Relaxed structures: P-4m2 InGaAs2(100) [zincblende (110)] on Pmc21 ScAlN2(010) [wurtzite (10-10)]

2 cells of InGaAs2(100) on 3 of ScAlN2(010), with [001] along [10-1]; the film is strained by +2.6% and −2.1% in the plane and +0.0% along its normal. The learned potential PET-MAD placed the film on the substrate, for up to three pairs of terminations. DFT then relaxed up to 6 Å on each side of the interface, with the rest of the substrate held and the rest of the film rigid, and the same atoms of each slab alone.

The interface (24 Al, 24 As, 12 Ga, 12 In, 48 N and 24 Sc atoms), relaxed in r2SCAN+rVV10:
144
Lattice="3.3217 4.9339 0 -6.6435 4.9339 0 0 0 60.48" pbc="T T F"
Sc -3.328 4.903 6.941
Sc -0.006 4.903 6.941
Sc -3.328 9.837 6.941
N -3.328 2.862 6.966
N -0.006 2.862 6.966
N -3.328 7.796 6.966
Al -1.668 2.433 7.803
Al -4.989 7.366 7.803
Al -1.668 7.366 7.803
N -4.989 5.445 7.948
N -1.667 5.445 7.948
N 1.654 5.445 7.948
N -1.666 2.97 9.617
N 1.655 2.97 9.617
N -1.666 7.904 9.617
Al -4.988 4.844 9.737
Al -1.666 4.844 9.737
Al 1.656 4.844 9.737
N -0.005 0.309 10.642
N -3.326 5.243 10.642
N -0.005 5.243 10.642
Sc -3.325 2.473 10.689
Sc -0.004 2.473 10.689
Sc -3.325 7.407 10.689
Sc 0 0.003 12.758
N -3.322 2.775 12.806
N 0 2.775 12.806
Sc -3.322 4.937 12.758
Sc 0 4.937 12.758
N -3.322 7.709 12.806
Al -1.661 2.375 13.734
Al -4.983 7.309 13.734
Al -1.661 7.309 13.734
N -4.983 5.431 13.852
N -1.661 5.431 13.852
N 1.661 5.431 13.852
N -1.661 2.964 15.505
N 1.661 2.964 15.505
N -1.661 7.897 15.505
Al -4.983 4.842 15.624
Al -1.661 4.842 15.624
Al 1.661 4.842 15.624
N 0 0.308 16.551
Sc -3.322 2.47 16.599
Sc 0 2.47 16.599
N -3.322 5.242 16.551
N 0 5.242 16.551
Sc -3.322 7.404 16.599
Sc 0 0.003 18.674
N -3.322 2.775 18.722
N 0 2.775 18.722
Sc -3.322 4.937 18.674
Sc 0 4.937 18.674
N -3.322 7.709 18.722
Al -1.661 2.375 19.649
Al -4.983 7.309 19.649
Al -1.661 7.309 19.649
N -4.983 5.431 19.768
N -1.661 5.431 19.768
N 1.661 5.431 19.768
N -1.661 2.964 21.42
N 1.661 2.964 21.42
N -1.661 7.897 21.42
Al -4.983 4.842 21.539
Al -1.661 4.842 21.539
Al 1.661 4.842 21.539
N 0 0.308 22.466
Sc -3.322 2.47 22.514
Sc 0 2.47 22.514
N -3.322 5.242 22.466
N 0 5.242 22.466
Sc -3.322 7.404 22.514
N -3.321 2.796 24.63
N -0.019 2.77 24.623
Sc -3.3 4.947 24.581
Sc -0.018 4.93 24.57
Sc 3.306 4.934 24.582
N -3.324 7.714 24.649
Al -5.007 7.293 25.537
Al -1.673 2.383 25.567
N -4.975 5.421 25.619
N 1.621 5.432 25.65
Al -1.645 7.324 25.575
N -1.639 5.443 25.698
N 1.538 2.902 27.329
N -1.652 2.98 27.353
Al 1.579 4.797 27.394
Al -4.943 4.889 27.406
N -1.602 7.928 27.355
Al -1.642 4.891 27.485
N -0.047 0.123 28.193
N -3.299 5.443 28.276
N 0.04 5.354 28.417
Sc -3.378 7.701 28.378
Sc -0.046 2.152 28.46
Sc -3.268 2.555 28.454
In 0.287 4.72 30.497
In -3.383 5.481 30.464
As -1.96 3.378 30.79
As 1.227 2.067 30.907
As -2.031 7.807 32.225
Ga -6.222 5.308 32.558
As 1.275 5.437 32.759
Ga -2.965 2.782 32.915
In -2.875 6.643 34.495
In 0.404 3.888 34.681
As -5.463 6.331 34.678
As -2.178 4.079 34.784
Ga -2.942 2.784 36.717
Ga -6.264 5.251 36.717
As 1.252 5.369 36.717
As -2.07 7.836 36.717
As -2.181 3.923 38.781
In 0.413 3.995 38.781
As -5.503 6.39 38.781
In -2.909 6.462 38.781
Ga -2.942 2.784 40.845
Ga -6.264 5.251 40.845
As 1.252 5.369 40.845
As -2.07 7.836 40.845
As -2.181 3.923 42.909
In 0.413 3.995 42.909
As -5.503 6.39 42.909
In -2.909 6.462 42.909
Ga -2.942 2.784 44.973
Ga -6.264 5.251 44.973
As 1.252 5.369 44.974
As -2.07 7.836 44.974
As -2.181 3.923 47.038
In 0.413 3.995 47.038
As -5.503 6.39 47.038
In -2.909 6.462 47.038
Ga -2.944 2.762 49.072
Ga -6.266 5.229 49.072
As 1.239 5.333 49.136
As -2.083 7.8 49.136
As -2.176 3.939 51.113
As -5.498 6.406 51.113
In 0.423 4.02 51.303
In -2.898 6.487 51.303
Ga -3.16 2.452 52.766
Ga -6.481 4.919 52.766
As 1.178 5.264 53.532
As -2.143 7.731 53.532

The strained slab of P-4m2 InGaAs2(100) [zincblende (110)] alone (24 As, 12 Ga and 12 In atoms), relaxed in r2SCAN+rVV10:
48
Lattice="3.3217 4.9339 0 -6.6435 4.9339 0 0 0 38.4" pbc="T T F"
As -2.345 3.792 7.605
As -5.666 6.259 7.605
In 0.147 3.691 8.235
In -3.175 6.158 8.235
Ga -2.957 2.844 9.796
Ga -6.279 5.311 9.797
As 1.224 5.413 9.839
As -2.098 7.88 9.839
As -2.218 3.946 11.912
In 0.388 4.025 11.93
As -5.539 6.413 11.912
In -2.934 6.492 11.93
Ga -2.965 2.821 13.982
Ga -6.286 5.288 13.982
As 1.229 5.406 13.982
As -2.093 7.873 13.982
As -2.204 3.96 16.046
In 0.39 4.032 16.046
As -5.525 6.427 16.046
In -2.931 6.499 16.046
Ga -2.965 2.821 18.11
Ga -6.286 5.288 18.11
As 1.229 5.406 18.11
As -2.093 7.873 18.11
As -2.204 3.96 20.174
In 0.39 4.032 20.174
As -5.525 6.427 20.174
In -2.931 6.499 20.174
Ga -2.965 2.821 22.238
Ga -6.286 5.288 22.238
As 1.229 5.406 22.239
As -2.093 7.873 22.239
As -2.204 3.96 24.303
In 0.39 4.032 24.303
As -5.525 6.427 24.303
In -2.931 6.499 24.303
Ga -2.967 2.799 26.337
Ga -6.289 5.266 26.337
As 1.216 5.371 26.401
As -2.105 7.838 26.401
As -2.199 3.976 28.378
As -5.521 6.443 28.378
In 0.401 4.057 28.568
In -2.921 6.524 28.568
Ga -3.182 2.489 30.032
Ga -6.504 4.956 30.032
As 1.156 5.302 30.797
As -2.166 7.769 30.797

The interface (24 Al, 24 As, 12 Ga, 12 In, 48 N and 24 Sc atoms), relaxed in r2SCAN+rVV10:
144
Lattice="3.3217 4.9339 0 -6.6435 4.9339 0 0 0 60.48" pbc="T T F"
Sc -3.328 4.903 7.047
Sc -0.006 4.903 7.047
Sc -3.328 9.837 7.047
N -3.328 2.862 7.072
N -0.006 2.862 7.072
N -3.328 7.796 7.072
Al -1.668 2.433 7.909
Al -4.989 7.366 7.909
Al -1.668 7.366 7.909
N -4.989 5.445 8.054
N -1.667 5.445 8.054
N 1.654 5.445 8.054
N -1.666 2.97 9.723
N 1.655 2.97 9.723
N -1.666 7.904 9.723
Al -4.988 4.844 9.843
Al -1.666 4.844 9.843
Al 1.656 4.844 9.843
N -0.005 0.309 10.748
N -3.326 5.243 10.748
N -0.005 5.243 10.748
Sc -3.325 2.473 10.795
Sc -0.004 2.473 10.795
Sc -3.325 7.407 10.795
Sc 0 0.003 12.865
N -3.322 2.775 12.912
N 0 2.775 12.912
Sc -3.322 4.937 12.865
Sc 0 4.937 12.865
N -3.322 7.709 12.912
Al -1.661 2.375 13.84
Al -4.983 7.309 13.84
Al -1.661 7.309 13.84
N -4.983 5.431 13.958
N -1.661 5.431 13.958
N 1.661 5.431 13.958
N -1.661 2.964 15.611
N 1.661 2.964 15.611
N -1.661 7.897 15.611
Al -4.983 4.842 15.73
Al -1.661 4.842 15.73
Al 1.661 4.842 15.73
N 0 0.308 16.657
Sc -3.322 2.47 16.705
Sc 0 2.47 16.705
N -3.322 5.242 16.657
N 0 5.242 16.657
Sc -3.322 7.404 16.705
Sc 0 0.003 18.78
N -3.322 2.775 18.828
N 0 2.775 18.828
Sc -3.322 4.937 18.78
Sc 0 4.937 18.78
N -3.322 7.709 18.828
Al -1.661 2.375 19.755
Al -4.983 7.309 19.755
Al -1.661 7.309 19.755
N -4.983 5.431 19.874
N -1.661 5.431 19.874
N 1.661 5.431 19.874
N -1.661 2.964 21.526
N 1.661 2.964 21.526
N -1.661 7.897 21.526
Al -4.983 4.842 21.645
Al -1.661 4.842 21.645
Al 1.661 4.842 21.645
N 0 0.308 22.572
Sc -3.322 2.47 22.62
Sc 0 2.47 22.62
N -3.322 5.242 22.572
N 0 5.242 22.572
Sc -3.322 7.404 22.62
N -0.002 2.796 24.739
Sc -3.347 4.933 24.685
Sc 0.019 4.947 24.687
Sc 3.305 4.931 24.678
N -3.341 7.707 24.725
N -3.326 2.779 24.753
Al -1.687 7.301 25.647
Al -1.653 2.389 25.686
N -1.663 5.426 25.715
Al -4.989 7.316 25.667
N -5.026 5.433 25.771
N 1.685 5.442 25.806
N 1.691 2.97 27.448
N -1.777 7.859 27.431
N -1.619 2.984 27.467
Al -5.048 4.82 27.527
Al -1.654 4.877 27.488
Al 1.688 4.874 27.582
N -3.357 5.092 28.328
N 0.005 5.391 28.341
Sc 0.062 2.567 28.538
Sc -3.404 2.79 28.526
N 0.037 0.407 28.587
Sc -3.343 7.134 28.606
Ga -0.171 5.354 30.236
Ga -3.237 9.711 30.458
As 1.354 3.535 30.785
As -1.653 7.176 30.927
As -2.01 2.654 32.392
In -2.705 5.232 32.475
As -5.355 5.232 32.585
In 0.472 2.746 33.089
As -1.944 6.598 34.628
Ga 0.52 6.68 34.581
Ga -2.754 8.942 34.657
As 1.475 4.347 34.803
As -2.013 2.76 36.733
In 0.582 2.832 36.733
As -5.334 5.227 36.733
In -2.74 5.299 36.733
As 1.42 4.206 38.797
Ga 0.548 6.555 38.797
As -1.901 6.673 38.797
Ga -2.773 9.022 38.797
As -2.013 2.76 40.861
In 0.582 2.832 40.861
As -5.334 5.227 40.861
In -2.74 5.299 40.861
As 1.42 4.206 42.925
Ga 0.548 6.555 42.925
As -1.901 6.673 42.925
Ga -2.773 9.022 42.925
As -2.013 2.76 44.989
In 0.582 2.832 44.989
As -5.334 5.227 44.989
In -2.74 5.299 44.989
As 1.42 4.206 47.053
Ga 0.548 6.555 47.053
As -1.901 6.673 47.053
Ga -2.773 9.022 47.053
As -2.025 2.741 49.124
In 0.58 2.822 49.099
As -5.346 5.208 49.124
In -2.741 5.289 49.099
As 1.415 4.208 51.192
Ga 0.547 6.569 51.237
As -1.906 6.675 51.192
Ga -2.775 9.036 51.237
In 0.332 2.488 52.795
In -2.99 4.955 52.795
As -2.16 2.587 53.432
As -5.482 5.054 53.432

The strained slab of P-4m2 InGaAs2(100) [zincblende (110)] alone (24 As, 12 Ga and 12 In atoms), relaxed in r2SCAN+rVV10:
48
Lattice="3.3217 4.9339 0 -6.6435 4.9339 0 0 0 38.4" pbc="T T F"
As 1.321 4.155 7.601
As -2 6.623 7.601
Ga 0.298 6.27 8.383
Ga -3.024 8.737 8.384
In 0.567 2.909 9.829
In -2.755 5.376 9.829
As -2.031 2.837 10.025
As -5.352 5.303 10.026
As 1.38 4.23 11.99
As -1.942 6.697 11.99
Ga 0.52 6.589 12.067
Ga -2.802 9.055 12.067
As -2.039 2.814 14.096
In 0.555 2.886 14.096
As -5.361 5.281 14.096
In -2.767 5.353 14.096
As 1.394 4.261 16.16
Ga 0.522 6.61 16.16
As -1.928 6.727 16.16
Ga -2.8 9.077 16.16
As -2.039 2.814 18.224
In 0.555 2.886 18.224
As -5.361 5.281 18.224
In -2.767 5.353 18.224
As 1.394 4.261 20.288
Ga 0.522 6.61 20.288
As -1.928 6.727 20.288
Ga -2.8 9.077 20.288
As -2.039 2.814 22.352
In 0.555 2.886 22.352
As -5.361 5.281 22.352
In -2.767 5.353 22.352
As 1.394 4.261 24.417
Ga 0.522 6.61 24.416
As -1.928 6.727 24.417
Ga -2.8 9.077 24.416
As -2.051 2.795 26.487
In 0.554 2.877 26.463
As -5.373 5.262 26.487
In -2.768 5.344 26.463
As 1.389 4.263 28.555
Ga 0.52 6.624 28.6
As -1.933 6.73 28.555
Ga -2.801 9.09 28.6
In 0.305 2.542 30.158
In -3.017 5.01 30.158
As -2.187 2.642 30.795
As -5.509 5.109 30.795
